Relaxed surfaces of Zr2Mo2C3 (C2/m)

Miller indices refer to the conventional cell with roughly a = 11.0 Å, b = 3.2 Å, c = 5.5 Å, beta = 107.9°. A slab's termination, or an adsorbate's site, needn't be the most stable one. Unless it was free, the lattice is the bulk crystal's, which may come from another functional.

A (31-1) slab with H added as an adsorbate (C12HMo8Zr8), relaxed in RPBE with the first 14 atoms held:
29
Lattice="6.3933 0 0 2.4865 6.2226 0 0 0 22.5587" pbc="T T F"
C 6.084 3.13 6.408
C 2.542 6.212 6.42
Mo 1.166 1.728 6.537
C 2.818 3.05 6.47
Zr 4.563 1.437 6.562
Zr 4.383 4.699 6.575
Mo 7.728 4.518 6.8
Mo 5.968 3.166 8.617
C 4.765 1.478 8.826
C 4.417 4.609 8.835
Zr 0.302 0.051 8.881
Zr 2.875 2.906 8.909
C 7.614 4.567 8.869
Mo 6.041 6.021 9.089
Mo 4.353 4.66 10.947
Zr 5.045 1.538 11.151
C 3.163 2.972 11.243
Zr 7.625 4.388 11.182
C 5.993 6.05 11.23
C 2.79 6.112 11.184
Mo 1.969 1.274 11.457
Mo 2.675 6.163 13.25
Zr 3.401 2.992 13.509
Zr 6.012 5.902 13.49
C 5.114 1.348 13.558
Mo 6.743 2.749 13.598
C 7.933 4.463 13.631
C 1.849 1.31 13.651
H 5.318 3.937 14.286

A (31-1) slab with H added as an adsorbate (C12HMo8Zr8), relaxed in RPBE with the first 14 atoms held:
29
Lattice="6.3933 0 0 2.4865 6.2226 0 0 0 22.5587" pbc="T T F"
C 6.084 3.13 6.408
C 2.542 6.212 6.42
Mo 1.166 1.728 6.537
C 2.818 3.05 6.47
Zr 4.563 1.437 6.562
Zr 4.383 4.699 6.575
Mo 7.728 4.518 6.8
Mo 5.968 3.166 8.617
C 4.765 1.478 8.826
C 4.417 4.609 8.835
Zr 0.302 0.051 8.881
Zr 2.875 2.906 8.909
C 7.614 4.567 8.869
Mo 6.041 6.021 9.089
Mo 4.356 4.662 10.941
Zr 5.045 1.537 11.157
C 3.161 2.979 11.236
Zr 7.63 4.407 11.175
C 2.797 6.104 11.206
C 5.996 6.057 11.232
Mo 1.953 1.283 11.44
Mo 2.724 6.115 13.304
Mo 6.768 2.695 13.517
Zr 3.379 3.025 13.501
Zr 6.032 5.971 13.483
C 1.855 1.345 13.631
C 5.107 1.381 13.599
C 7.823 4.434 13.623
H 4.079 4.98 14.09
